Relaxed structures from a DFT study of interstitial O in amorphous In-Ga oxide (In:Ga = 3:1)

They can include metastable forms and reference structures, such as a clean host or a free molecule. Learned potentials proposed many of the starting structures, and made any amorphous part.

A periodic cell (Ga18In54O108), relaxed in r2SCAN:
180
Lattice="13.3577 0 0 0 13.3577 0 0 0 13.3577" pbc="T T T"
Ga 11.677 10.476 0.023
In 8.168 6.763 0.115
O 2.333 13.344 0.088
In 13.114 4.506 0.235
O 8.645 2.001 0.297
In 0.938 8.927 0.254
O 0.123 10.789 0.272
O 11.82 8.624 0.391
O 8.276 8.797 0.457
O 11.614 6.002 0.595
O 2.73 10.191 0.736
O 6.228 6.321 0.821
Ga 11.528 0.047 0.992
O 10.699 11.708 0.955
O 3.508 2.529 1.05
O 11.638 3.249 1.114
O 13.308 0.175 1.198
In 10.04 4.591 1.217
Ga 4.31 9.289 1.248
In 1.368 1.776 1.487
O 6.413 3.106 1.497
In 1.446 11.964 1.459
In 6.603 11.995 1.562
O 5.075 0.007 1.722
O 1.242 4.408 1.737
O 0.982 7.541 1.728
In 2.592 6.058 1.839
O 9.39 6.435 2.081
O 3.932 7.751 2.2
Ga 8.397 9.099 2.203
O 5.463 10.35 2.159
In 8.021 2.073 2.26
Ga 4.787 3.164 2.292
In 11.46 7.28 2.258
O 10.677 0.602 2.529
O 7.904 0.036 2.553
O 8.056 10.817 2.731
O 4.287 4.876 2.795
In 5.667 6.611 2.794
O 2.231 0.336 2.907
O 9.414 3.471 2.907
In 9.725 12.093 2.906
In 11.417 2.511 3.049
O 9.907 8.691 3.19
O 0.891 10.747 3.194
O 0.152 2.28 3.32
O 7.119 8.176 3.319
O 12.03 5.3 3.492
In 1.109 8.573 3.495
In 4.252 0.225 3.63
In 0.575 4.324 3.81
O 4.881 2.217 3.908
O 11.255 11.178 3.931
O 1.914 5.997 3.975
O 12.489 8.05 3.962
In 6.311 10.212 4.084
In 8.762 7.001 4.159
O 7.559 5.317 4.303
Ga 7.419 0.099 4.396
Ga 13.029 11.418 4.395
O 5.917 12.425 4.377
O 7.516 1.958 4.531
In 1.371 1.046 4.778
In 3.456 4.865 4.839
O 4.381 9.954 4.78
O 4.892 6.607 4.864
O 13.025 13.174 4.89
O 10.626 2.327 4.971
O 2.127 3.157 4.966
In 8.987 3.703 5.031
In 10.987 9.336 4.959
O 8.966 12.672 4.972
O 1.991 8.7 5.248
In 12.146 6.202 5.398
O 10.386 7.363 5.546
O 3.213 13.201 5.457
In 11.172 0.466 5.595
Ga 6.025 2.58 5.562
O 7.574 10.168 5.72
In 3.901 8.162 5.798
O 12.787 10.314 5.922
O 4.967 4.045 6.026
O 13.186 4.437 6.07
In 6.424 5.688 6.128
In 3.915 11.315 6.183
O 10.316 4.891 6.311
O 7.808 7.27 6.334
Ga 8.853 11.504 6.473
O 7.503 3.803 6.569
O 5.652 1.231 6.74
O 10.069 10.114 6.658
In 0.92 9.234 6.946
O 1.414 1.209 6.95
O 13.303 7.244 7.011
Ga 7.137 8.918 6.997
In 1.542 3.324 7.077
O 2.599 5.155 7.069
O 10.392 12.705 7.127
O 5.296 8.953 7.197
O 11.776 1.604 7.309
In 3.585 0.78 7.442
In 9.515 6.526 7.417
O 2.259 10.781 7.363
In 11.683 3.744 7.512
O 4.974 12.311 7.618
Ga 1.56 6.503 7.711
O 2.73 7.925 7.667
In 11.568 11.01 7.827
Ga 6.681 0.13 7.945
O 5.331 6.218 7.892
O 7.752 11.91 7.915
O 8.082 1.356 8.163
In 4.433 4.402 8.178
O 3.333 2.673 8.302
O 13.234 12.25 8.341
In 10.05 0.994 8.528
In 13.31 0.96 8.604
In 7.983 3.462 8.64
O 0.146 3.171 8.67
O 10.341 7.86 8.726
O 7.758 8.946 8.691
O 10.082 3.157 8.798
O 12.968 9.584 8.761
Ga 1.544 11.64 8.81
In 4.541 7.956 8.929
O 11.768 5.345 9.143
In 12.312 7.452 9.14
O 6.011 3.514 9.242
O 8.661 5.557 9.185
O 2.832 12.947 9.16
O 0.939 6.499 9.442
O 10.064 11.296 9.379
Ga 8.306 10.563 9.467
In 4.785 11.692 9.596
O 5.881 0.329 9.689
O 4.095 9.759 9.879
O 11.401 0.533 10.029
In 0.123 4.581 10.247
In 8.801 7.608 10.24
O 6.713 11.103 10.384
In 5.195 2.198 10.533
In 10.177 4.576 10.544
O 0.682 0.89 10.572
O 4.12 6.779 10.593
Ga 13.084 10.084 10.635
O 1.329 11.053 10.601
O 2.13 4.457 10.85
Ga 10.628 12.354 10.779
O 8.742 2.936 11.11
O 12.483 8.392 11.082
O 8.76 9.549 11.057
In 2.138 6.545 11.326
In 2.286 13.234 11.289
O 9.048 13.273 11.284
O 11.961 3.676 11.495
O 10.236 6.552 11.547
In 7.003 12.9 11.452
O 3.488 1.722 11.59
O 7.107 7.297 11.645
O 11.761 11.113 11.588
O 4.058 12.07 11.627
In 12.729 1.762 11.827
In 3.384 10.028 11.825
O 1.922 8.533 11.886
O 5.289 4.049 12.045
Ga 9.484 1.536 12.119
O 0.084 6.033 12.102
In 7.013 9.582 12.208
O 6.154 1.289 12.292
In 5.241 6.277 12.293
Ga 11.82 7.154 12.381
In 3.013 3.633 12.537
O 11.132 0.837 12.721
In 7.137 3.315 12.821
O 5.009 9.044 12.864
O 0.897 2.737 13.003
O 7.06 11.562 13.026
O 8.613 4.802 13.107
O 3.205 5.75 13.158
In 4.319 0.731 13.343

A periodic cell (Ga18In54O109), relaxed in r2SCAN:
181
Lattice="13.3577 0 0 0 13.3577 0 0 0 13.3577" pbc="T T T"
In 8.206 6.804 0.012
Ga 11.698 10.563 0.006
O 2.31 13.327 0.031
O 8.78 2.069 0.156
In 13.201 4.523 0.344
O 11.84 8.692 0.349
In 0.971 8.98 0.283
O 0.147 10.852 0.258
O 8.285 8.836 0.423
O 11.67 6.038 0.611
O 2.757 10.189 0.74
O 6.281 6.309 0.78
O 13.243 0.409 0.945
Ga 11.406 0.165 0.977
O 10.735 11.755 1.007
O 3.579 2.498 1.051
In 10.073 4.587 1.11
O 11.699 3.258 1.157
Ga 4.338 9.266 1.244
In 1.46 12.001 1.435
O 6.51 3.036 1.491
In 6.619 12.019 1.517
In 1.456 1.913 1.625
O 1.035 7.528 1.696
O 4.989 13.247 1.681
O 1.314 4.355 1.857
In 2.654 6.053 1.867
O 9.401 6.449 2.013
In 8.239 2.063 2.135
In 11.325 7.474 2.116
O 5.502 10.35 2.116
Ga 4.87 3.131 2.247
O 4.022 7.708 2.183
Ga 8.334 9.164 2.165
O 7.875 0.101 2.537
O 10.603 0.738 2.516
O 8.049 10.882 2.716
O 4.345 4.822 2.806
In 5.761 6.528 2.79
O 2.158 0.263 2.873
O 9.403 3.579 2.903
In 9.726 12.143 2.927
O 9.861 8.754 3.136
O 0.811 10.715 3.128
In 11.461 2.726 3.162
O 7.102 8.223 3.287
O 0.189 2.228 3.407
In 1.026 8.514 3.49
In 4.187 0.075 3.579
O 12.049 4.928 3.609
O 4.771 2.095 3.814
In 0.67 4.278 3.944
O 12.409 7.915 3.885
O 11.206 11.145 3.938
O 1.951 6.007 3.998
In 8.718 7.012 4.079
In 6.293 10.252 4.063
O 7.404 5.399 4.184
Ga 7.41 0.179 4.374
Ga 12.985 11.369 4.376
O 5.928 12.467 4.362
O 7.436 2.043 4.622
O 4.351 9.989 4.731
In 1.354 0.974 4.831
In 3.496 4.866 4.859
O 4.845 6.613 4.854
O 8.944 12.726 4.948
O 12.991 13.126 4.869
O 10.503 2.3 4.962
O 2.208 3.113 5.01
In 10.933 9.288 4.967
In 8.922 3.707 5.055
O 1.946 8.743 5.208
Ga 5.757 2.424 5.383
In 12.068 6.092 5.38
O 3.178 13.142 5.438
O 10.308 7.307 5.458
In 11.173 0.492 5.593
In 3.852 8.18 5.735
O 7.53 10.249 5.713
O 12.747 10.239 5.879
O 5.077 4.017 5.989
In 6.392 5.763 6.112
O 13.258 4.42 6.191
In 3.92 11.262 6.23
O 10.467 4.888 6.318
O 7.758 7.356 6.283
Ga 8.844 11.542 6.446
O 10.032 10.121 6.65
O 5.543 1.23 6.729
O 7.858 4.357 6.749
In 0.88 9.194 6.939
O 1.375 1.158 6.981
O 2.615 5.125 7.036
O 13.258 7.197 6.973
Ga 7.105 8.98 6.975
In 1.533 3.276 7.122
O 10.381 12.705 7.093
O 5.246 8.988 7.15
O 11.755 1.622 7.296
In 9.362 6.386 7.345
O 2.233 10.738 7.347
In 3.531 0.745 7.451
In 11.685 3.728 7.617
O 2.679 7.896 7.615
O 4.995 12.294 7.618
Ga 1.522 6.449 7.658
In 11.539 11.016 7.822
Ga 6.661 0.165 7.907
O 8.046 1.429 7.946
O 5.27 6.231 7.871
O 7.775 11.972 7.914
In 4.402 4.394 8.148
O 3.299 2.66 8.271
O 13.232 12.225 8.313
In 9.972 0.996 8.492
O 10.313 7.722 8.619
In 13.218 0.932 8.695
O 0.139 3.114 8.737
In 7.933 3.463 8.695
O 7.741 9.04 8.662
O 12.913 9.545 8.729
O 10.033 3.175 8.842
Ga 1.531 11.605 8.79
In 4.489 7.952 8.883
In 12.28 7.385 9.098
O 2.849 12.888 9.132
O 5.943 3.504 9.185
O 8.532 5.666 9.239
O 11.747 5.27 9.369
O 0.916 6.44 9.399
Ga 8.33 10.644 9.446
O 10.091 11.344 9.397
In 4.848 11.688 9.602
O 5.918 0.36 9.669
O 11.416 0.535 9.883
O 4.128 9.757 9.852
In 8.773 7.706 10.159
In 0.158 4.505 10.299
O 6.756 11.169 10.402
In 5.24 2.206 10.548
In 9.94 4.758 10.528
O 0.676 0.759 10.648
O 4.097 6.825 10.6
Ga 13.059 10.049 10.593
O 1.33 10.974 10.56
O 2.176 4.453 10.828
Ga 10.679 12.456 10.787
O 9.081 0.137 11.044
O 8.377 2.984 10.959
O 12.487 8.342 11.038
O 8.782 9.604 11.024
In 2.366 13.18 11.229
In 2.121 6.532 11.311
In 7.111 12.987 11.438
O 3.508 1.701 11.551
O 10.152 6.68 11.621
O 7.088 7.37 11.599
O 11.77 11.12 11.56
O 4.09 12.02 11.619
O 12.299 3.318 11.77
O 10.848 3.372 11.817
In 3.393 9.979 11.791
Ga 9.635 1.77 11.909
O 1.905 8.51 11.903
O 5.271 4.065 12.039
O 0.056 5.943 12.077
In 7.032 9.636 12.177
O 6.14 1.274 12.325
In 13.082 1.378 12.309
In 5.24 6.339 12.29
Ga 11.828 7.152 12.352
In 3.092 3.64 12.517
O 11.123 0.657 12.569
In 7.14 3.321 12.784
O 5.029 9.049 12.849
O 8.624 4.827 13.028
O 7.193 11.623 13.003
O 1.1 2.807 13.094
O 3.195 5.753 13.167
In 4.304 0.702 13.315

A periodic cell (Ga18In54O109), relaxed in HSE06:
181
Lattice="13.3577 0 0 0 13.3577 0 0 0 13.3577" pbc="T T T"
O 2.355 13.323 0.024
In 8.15 6.792 0.054
O 8.753 2.045 0.161
In 13.179 4.53 0.346
O 11.81 8.702 0.325
In 1.022 9 0.281
O 0.157 10.838 0.262
O 8.268 8.816 0.446
O 11.667 6.073 0.641
O 2.777 10.206 0.74
O 6.235 6.32 0.787
O 13.268 0.385 0.914
Ga 11.433 0.137 0.962
O 10.751 11.744 0.999
O 3.572 2.514 1.059
O 11.667 3.303 1.175
In 10.082 4.652 1.22
Ga 4.359 9.29 1.249
In 1.491 11.987 1.412
O 6.487 3.039 1.484
In 6.633 12.039 1.517
In 1.462 1.868 1.599
O 1.078 7.579 1.702
O 5.017 13.276 1.676
O 1.301 4.415 1.82
In 2.661 6.079 1.865
In 8.213 2.097 2.129
O 9.405 6.486 2.071
In 11.289 7.557 2.092
O 5.491 10.395 2.14
O 4.042 7.723 2.174
Ga 8.317 9.194 2.18
Ga 4.859 3.158 2.26
O 7.899 0.131 2.529
O 10.656 0.715 2.503
O 8.057 10.92 2.699
O 4.322 4.835 2.817
In 5.756 6.54 2.813
O 2.181 0.252 2.861
In 9.746 12.154 2.93
O 9.391 3.563 2.968
In 11.477 2.68 3.149
O 0.822 10.723 3.117
O 9.844 8.791 3.151
O 7.089 8.277 3.298
O 0.217 2.22 3.358
In 1.002 8.537 3.495
In 4.206 0.093 3.566
O 12.056 4.856 3.658
O 4.784 2.102 3.816
In 0.683 4.276 3.886
O 12.395 7.914 3.853
O 11.221 11.147 3.925
O 1.935 5.996 3.988
O 7.286 5.516 4.117
In 8.688 7.044 4.097
In 6.282 10.281 4.077
O 5.934 12.487 4.342
Ga 7.428 0.176 4.357
Ga 12.994 11.371 4.36
O 7.441 2.027 4.647
In 1.374 0.992 4.814
O 4.359 10.015 4.786
O 10.548 2.234 4.949
In 3.472 4.885 4.868
O 4.79 6.624 4.884
O 8.937 12.699 4.937
O 13.027 13.126 4.863
O 2.174 3.134 5
In 10.945 9.29 4.96
In 8.986 3.613 5.115
O 1.934 8.736 5.206
Ga 5.764 2.421 5.393
In 12.056 6.061 5.379
O 10.317 7.299 5.442
O 3.184 13.176 5.423
In 11.249 0.475 5.641
O 7.522 10.228 5.716
In 3.839 8.204 5.751
O 12.754 10.231 5.851
O 5.06 4.013 5.968
In 6.375 5.764 6.084
In 3.852 11.305 6.226
O 13.24 4.443 6.251
O 10.447 4.873 6.332
O 7.768 7.329 6.29
Ga 8.828 11.537 6.436
O 10.047 10.14 6.627
O 5.535 1.232 6.744
O 7.816 4.305 6.681
In 0.861 9.187 6.928
O 1.369 1.173 6.959
O 2.606 5.118 7.041
O 13.254 7.2 6.979
Ga 7.105 8.957 6.975
In 1.516 3.28 7.117
O 10.373 12.719 7.095
O 5.264 8.913 7.164
O 11.762 1.636 7.322
In 9.379 6.403 7.338
O 2.198 10.734 7.344
In 3.518 0.754 7.458
In 11.702 3.742 7.643
O 2.672 7.887 7.616
O 4.958 12.291 7.617
Ga 1.514 6.443 7.657
In 11.518 11.025 7.828
Ga 6.658 0.175 7.916
O 5.287 6.181 7.88
O 7.757 11.979 7.893
O 8.046 1.435 7.98
In 4.418 4.355 8.108
O 3.286 2.664 8.245
O 13.21 12.236 8.294
In 9.975 1.016 8.486
O 10.32 7.692 8.639
O 7.776 9.025 8.646
In 13.221 0.933 8.711
In 7.924 3.483 8.669
O 12.874 9.546 8.709
O 0.154 3.099 8.76
O 10.016 3.185 8.812
Ga 1.502 11.609 8.788
In 4.482 7.904 8.876
In 12.287 7.376 9.098
O 2.814 12.898 9.114
O 5.943 3.477 9.181
O 8.542 5.647 9.204
O 11.764 5.255 9.358
O 0.917 6.429 9.403
Ga 8.325 10.621 9.448
O 10.07 11.339 9.401
In 4.861 11.659 9.581
O 5.914 0.35 9.675
O 4.17 9.722 9.834
O 11.402 0.526 9.871
In 8.771 7.678 10.171
In 0.161 4.504 10.306
O 6.768 11.173 10.395
In 9.957 4.743 10.495
O 1.304 10.94 10.528
In 5.268 2.2 10.566
O 4.096 6.823 10.617
Ga 13.034 10.04 10.572
O 0.676 0.721 10.661
Ga 10.665 12.457 10.78
O 2.156 4.452 10.865
O 8.406 3.028 10.984
O 12.495 8.329 11.029
O 8.758 9.57 11.024
O 9.083 0.14 11.081
In 2.4 13.201 11.217
In 2.123 6.521 11.319
In 7.116 12.978 11.436
O 11.76 11.118 11.548
O 3.527 1.715 11.558
O 10.166 6.636 11.588
O 7.095 7.329 11.615
O 4.064 11.983 11.556
O 10.876 3.344 11.75
O 12.296 3.309 11.766
In 3.428 9.95 11.757
Ga 9.642 1.779 11.932
O 1.945 8.493 11.92
O 5.29 4.05 12.048
O 0.038 5.931 12.082
In 7.046 9.634 12.197
O 6.145 1.263 12.318
In 13.089 1.38 12.299
In 5.241 6.292 12.282
Ga 11.819 7.142 12.348
In 3.081 3.643 12.532
O 11.139 0.674 12.576
In 7.163 3.333 12.792
O 5.056 9.104 12.858
O 7.175 11.624 13.003
O 1.088 2.797 13.112
O 8.62 4.828 13.159
O 3.204 5.742 13.168
In 4.32 0.748 13.334
Ga 11.71 10.561 13.348

A periodic cell (Ga18In54O108), relaxed in r2SCAN:
180
Lattice="13.3577 0 0 0 13.3577 0 0 0 13.3577" pbc="T T T"
Ga 11.703 10.568 0.006
In 8.187 6.757 0.072
O 2.33 13.325 0.084
O 0.163 10.804 0.201
O 8.605 1.953 0.289
In 13.127 4.533 0.295
In 0.998 8.954 0.273
O 11.794 8.704 0.351
O 8.294 8.796 0.445
O 11.649 6.073 0.659
O 2.776 10.18 0.736
O 6.258 6.29 0.802
Ga 11.512 0.151 1.024
O 3.495 2.496 1.025
O 10.736 11.775 0.981
O 13.304 0.184 1.137
O 11.632 3.268 1.144
In 10.086 4.659 1.305
Ga 4.358 9.269 1.269
In 1.38 1.737 1.476
O 6.407 3.104 1.525
In 1.431 11.945 1.463
In 6.646 12.04 1.538
O 1.032 7.521 1.686
O 5.08 13.352 1.681
O 1.289 4.414 1.758
In 2.651 6.059 1.832
O 9.389 6.5 2.104
In 11.321 7.542 2.127
O 5.472 10.405 2.146
O 4.026 7.71 2.199
Ga 8.348 9.166 2.181
In 8.07 2.132 2.267
Ga 4.753 3.139 2.259
O 7.908 0.11 2.582
O 10.696 0.693 2.577
O 8.065 10.892 2.712
O 4.272 4.835 2.825
In 5.761 6.511 2.821
O 2.205 0.224 2.885
In 9.748 12.151 2.927
O 9.38 3.554 3.001
O 0.805 10.638 3.125
In 11.473 2.659 3.155
O 9.875 8.799 3.17
O 0.223 2.214 3.333
O 7.1 8.258 3.302
In 1.065 8.414 3.523
In 4.21 0.068 3.565
O 12.028 4.872 3.603
O 4.759 2.099 3.826
In 0.679 4.264 3.833
O 12.422 7.891 3.904
O 1.895 6.044 3.983
O 11.226 11.183 3.984
O 7.314 5.475 4.14
In 8.698 7.047 4.146
In 6.307 10.251 4.075
Ga 7.425 0.147 4.411
Ga 13.027 11.352 4.374
O 5.932 12.457 4.382
O 7.44 2.029 4.617
In 1.398 1.001 4.789
O 4.372 9.999 4.758
In 3.457 4.915 4.883
O 4.813 6.624 4.884
O 13.072 13.102 4.903
O 10.565 2.25 4.995
O 2.196 3.153 4.994
In 10.961 9.295 4.985
O 8.958 12.706 4.982
In 9.004 3.647 5.13
O 1.972 8.781 5.224
Ga 5.757 2.435 5.383
In 12.093 6.078 5.357
O 3.212 13.179 5.448
O 10.339 7.306 5.484
In 11.226 0.425 5.585
O 7.549 10.221 5.727
In 3.869 8.208 5.772
O 12.761 10.241 5.899
O 5.061 4.022 5.989
In 6.395 5.755 6.098
O 13.277 4.435 6.175
In 3.912 11.299 6.217
O 10.466 4.872 6.308
O 7.795 7.323 6.305
Ga 8.849 11.527 6.472
O 5.592 1.246 6.746
O 7.839 4.308 6.721
O 10.042 10.112 6.662
O 1.422 1.193 6.963
O 13.288 7.216 6.976
Ga 7.127 8.952 6.99
In 0.907 9.206 6.954
In 1.567 3.306 7.118
O 2.644 5.144 7.063
O 10.405 12.7 7.121
O 5.274 8.978 7.18
O 11.803 1.601 7.296
In 9.43 6.391 7.387
O 2.248 10.759 7.369
In 3.56 0.756 7.469
In 11.746 3.736 7.583
O 2.705 7.908 7.639
O 4.973 12.317 7.628
Ga 1.541 6.468 7.68
In 11.559 10.994 7.817
Ga 6.686 0.175 7.933
O 5.328 6.225 7.893
O 7.764 11.965 7.92
O 8.082 1.433 8.051
In 4.473 4.39 8.16
O 3.356 2.672 8.309
O 13.23 12.232 8.322
In 10.041 1.014 8.483
In 13.292 0.937 8.632
O 10.312 7.778 8.645
O 0.178 3.133 8.737
In 8.013 3.509 8.697
O 7.734 8.969 8.686
O 10.112 3.157 8.832
O 12.95 9.567 8.75
Ga 1.536 11.621 8.81
In 4.519 7.959 8.907
In 12.292 7.43 9.091
O 6.028 3.503 9.232
O 11.784 5.329 9.204
O 2.821 12.93 9.171
O 8.683 5.564 9.283
O 0.941 6.487 9.423
O 10.063 11.285 9.366
Ga 8.305 10.57 9.462
In 4.798 11.699 9.603
O 5.903 0.35 9.677
O 4.1 9.765 9.874
O 11.392 0.538 9.987
In 8.818 7.611 10.212
In 0.134 4.581 10.287
O 6.72 11.112 10.388
In 5.193 2.208 10.536
O 0.651 0.847 10.606
In 10.195 4.586 10.599
O 4.127 6.804 10.595
Ga 13.079 10.065 10.629
O 1.318 11.04 10.594
Ga 10.629 12.369 10.742
O 2.147 4.466 10.849
O 12.464 8.372 11.047
O 8.775 9.545 11.039
O 8.721 2.963 11.121
O 9.055 13.304 11.242
In 2.145 6.553 11.317
In 2.266 13.2 11.296
In 7.02 12.912 11.445
O 11.964 3.686 11.54
O 3.474 1.713 11.569
O 10.221 6.57 11.608
O 7.119 7.299 11.629
O 11.758 11.13 11.561
O 4.068 12.07 11.633
In 3.421 10.01 11.834
In 12.745 1.778 11.864
O 1.924 8.541 11.874
O 5.298 4.041 12.041
Ga 9.478 1.556 12.111
O 0.09 6.033 12.124
In 7.036 9.582 12.197
O 6.147 1.286 12.284
In 5.249 6.287 12.292
Ga 11.839 7.163 12.372
In 3.011 3.626 12.532
O 11.118 0.872 12.719
In 7.136 3.325 12.846
O 5.044 9.037 12.871
O 0.904 2.762 13.021
O 7.116 11.569 13.014
O 3.224 5.744 13.147
O 8.652 4.774 13.188
In 4.315 0.694 13.299

A periodic cell (Ga18In54O108), relaxed in HSE06:
180
Lattice="13.3577 0 0 0 13.3577 0 0 0 13.3577" pbc="T T T"
In 8.13 6.756 0.135
O 2.361 13.319 0.07
In 1.056 8.958 0.244
O 0.157 10.758 0.208
O 8.602 1.954 0.329
In 13.098 4.528 0.264
O 11.724 8.695 0.33
O 8.271 8.784 0.48
O 11.644 6.086 0.674
O 2.791 10.202 0.725
O 6.209 6.299 0.811
Ga 11.54 0.103 1.016
O 3.49 2.503 1.034
O 10.738 11.755 0.97
O 13.329 0.104 1.148
O 11.616 3.305 1.165
Ga 4.375 9.303 1.266
In 1.385 1.652 1.439
In 10.091 4.685 1.364
In 1.456 11.905 1.443
O 6.394 3.098 1.534
In 6.654 12.051 1.542
O 1.286 4.494 1.675
O 1.074 7.574 1.68
O 5.087 13.353 1.679
In 2.664 6.096 1.806
O 9.395 6.511 2.148
In 11.286 7.585 2.107
O 4.036 7.736 2.179
Ga 8.331 9.192 2.209
O 5.467 10.434 2.173
In 8.049 2.15 2.293
Ga 4.745 3.164 2.271
O 7.921 0.124 2.576
O 10.736 0.667 2.559
O 8.068 10.921 2.711
O 4.251 4.852 2.826
In 5.736 6.541 2.834
O 2.227 0.206 2.881
In 9.762 12.159 2.932
O 9.377 3.544 3.04
In 11.489 2.619 3.137
O 0.822 10.645 3.129
O 9.853 8.808 3.191
O 0.252 2.209 3.259
O 7.085 8.295 3.32
In 1.037 8.437 3.518
In 4.224 0.09 3.559
In 0.705 4.269 3.709
O 12.054 4.804 3.657
O 4.766 2.11 3.829
O 1.882 6.034 3.947
O 12.408 7.879 3.871
O 11.24 11.158 3.945
O 7.248 5.555 4.106
In 6.289 10.273 4.097
In 8.68 7.065 4.158
Ga 7.436 0.133 4.396
Ga 13.024 11.361 4.357
O 5.929 12.471 4.371
O 7.443 2.006 4.618
In 1.401 1.022 4.759
O 4.37 10.023 4.816
In 3.425 4.936 4.881
O 4.771 6.636 4.9
O 13.08 13.114 4.885
O 10.603 2.206 4.977
O 2.134 3.188 4.965
In 10.973 9.293 4.977
O 8.953 12.683 4.975
In 9.056 3.584 5.162
O 1.954 8.747 5.222
Ga 5.774 2.441 5.391
In 12.087 6.046 5.36
O 3.209 13.217 5.442
O 10.353 7.299 5.475
In 11.282 0.431 5.644
O 7.54 10.2 5.733
In 3.856 8.224 5.787
O 12.762 10.244 5.875
O 5.035 4.022 5.954
In 6.38 5.751 6.073
In 3.845 11.343 6.216
O 13.244 4.496 6.293
O 10.429 4.865 6.334
O 7.808 7.291 6.315
Ga 8.831 11.524 6.465
O 7.765 4.213 6.638
O 10.056 10.136 6.638
O 5.589 1.256 6.758
O 1.397 1.219 6.927
In 0.886 9.206 6.939
O 2.63 5.148 7.045
O 13.282 7.243 6.995
Ga 7.13 8.926 6.991
In 1.533 3.325 7.097
O 10.396 12.72 7.131
O 5.293 8.898 7.188
O 11.793 1.625 7.335
In 9.46 6.439 7.387
O 2.21 10.759 7.364
In 3.543 0.774 7.466
In 11.742 3.761 7.631
O 2.701 7.903 7.64
O 4.931 12.325 7.628
Ga 1.529 6.467 7.669
In 11.538 11.008 7.822
Ga 6.687 0.198 7.945
O 5.338 6.172 7.892
O 7.742 11.983 7.896
O 8.091 1.443 8.086
In 4.48 4.348 8.11
O 3.318 2.686 8.248
O 13.208 12.252 8.303
In 10.043 1.032 8.503
In 13.311 0.948 8.627
In 7.997 3.539 8.635
O 10.329 7.77 8.68
O 7.773 8.96 8.67
O 12.913 9.584 8.738
O 0.186 3.121 8.761
O 10.086 3.172 8.835
Ga 1.506 11.629 8.806
In 4.51 7.913 8.896
In 12.307 7.431 9.106
O 2.782 12.948 9.143
O 6.024 3.472 9.21
O 11.791 5.33 9.219
O 8.684 5.561 9.24
O 0.951 6.472 9.422
O 10.04 11.295 9.373
Ga 8.305 10.547 9.47
In 4.822 11.681 9.582
O 5.909 0.349 9.689
O 4.151 9.741 9.85
O 11.375 0.539 10.002
In 8.822 7.583 10.234
In 0.14 4.587 10.285
O 6.739 11.124 10.383
O 0.649 0.815 10.606
In 5.254 2.218 10.583
In 10.201 4.575 10.587
O 4.141 6.789 10.601
Ga 13.054 10.073 10.611
O 1.298 11.019 10.566
Ga 10.614 12.371 10.75
O 2.126 4.454 10.888
O 8.756 9.514 11.043
O 12.498 8.37 11.051
O 8.783 2.984 11.195
In 2.163 6.532 11.315
In 2.304 13.226 11.272
O 9.065 13.304 11.306
In 7.035 12.905 11.449
O 11.989 3.68 11.531
O 3.508 1.733 11.579
O 10.247 6.537 11.571
O 11.745 11.127 11.557
O 4.046 12.044 11.569
O 7.133 7.263 11.655
In 12.748 1.776 11.829
In 3.463 9.992 11.793
O 1.998 8.513 11.882
O 5.369 4.021 12.038
O 0.086 6.033 12.123
Ga 9.5 1.558 12.167
In 7.056 9.584 12.223
O 6.161 1.261 12.3
In 5.27 6.222 12.268
Ga 11.835 7.157 12.371
In 2.968 3.614 12.561
O 11.153 0.897 12.748
In 7.18 3.334 12.879
O 5.072 9.105 12.877
O 0.884 2.726 13.04
O 7.101 11.571 13.02
O 3.254 5.717 13.134
In 4.329 0.732 13.321
O 8.639 4.799 13.281
Ga 11.697 10.544 13.354
